Relaxed structures from a DFT study of gaseous V(O)Me2; name: dimethyloxovanadium

They can include metastable forms and fragments. An ion may have rearranged or come apart. Learned potentials proposed many of the starting structures.

The neutral form of V(O)Me2 (2 C, 6 H, 1 O and 1 V atoms, doublet), relaxed in ωB97X-D3(BJ):
10
pbc="F F F"
V 0.345 0.136 -0.848
O 1.232 -0.892 -1.611
C -1.51 -0.611 -0.494
H -1.535 -1.699 -0.434
H -1.937 -0.185 0.419
H -2.137 -0.304 -1.347
C 1.253 0.776 0.852
H 1.814 1.685 0.583
H 0.514 1.04 1.616
H 1.96 0.055 1.264

The cation of V(O)Me2 (2 C, 6 H, 1 O and 1 V atoms, charge +1, singlet), relaxed in ωB97X-D3(BJ):
10
pbc="F F F"
V 0.232 0.485 -0.982
O 1.1 -0.573 -1.652
C -1.242 -0.558 -0.286
H -1.138 -1.621 -0.094
H -1.851 -0.042 0.456
H -1.678 -0.417 -1.317
C 0.98 0.578 0.799
H 1.699 1.311 0.328
H 0.351 1.084 1.531
H 1.549 -0.247 1.216

The anion of V(O)Me2 (2 C, 6 H, 1 O and 1 V atoms, charge -1, triplet), relaxed in ωB97X-D3(BJ):
10
pbc="F F F"
V 0.365 0.031 -0.789
O 1.048 0.089 -2.257
C -1.622 -0.758 -0.5
H -1.619 -1.639 0.162
H -2.29 -0.017 -0.032
H -2.087 -1.063 -1.446
C 1.407 0.739 0.964
H 2.394 1.153 0.718
H 0.841 1.53 1.481
H 1.564 -0.066 1.699
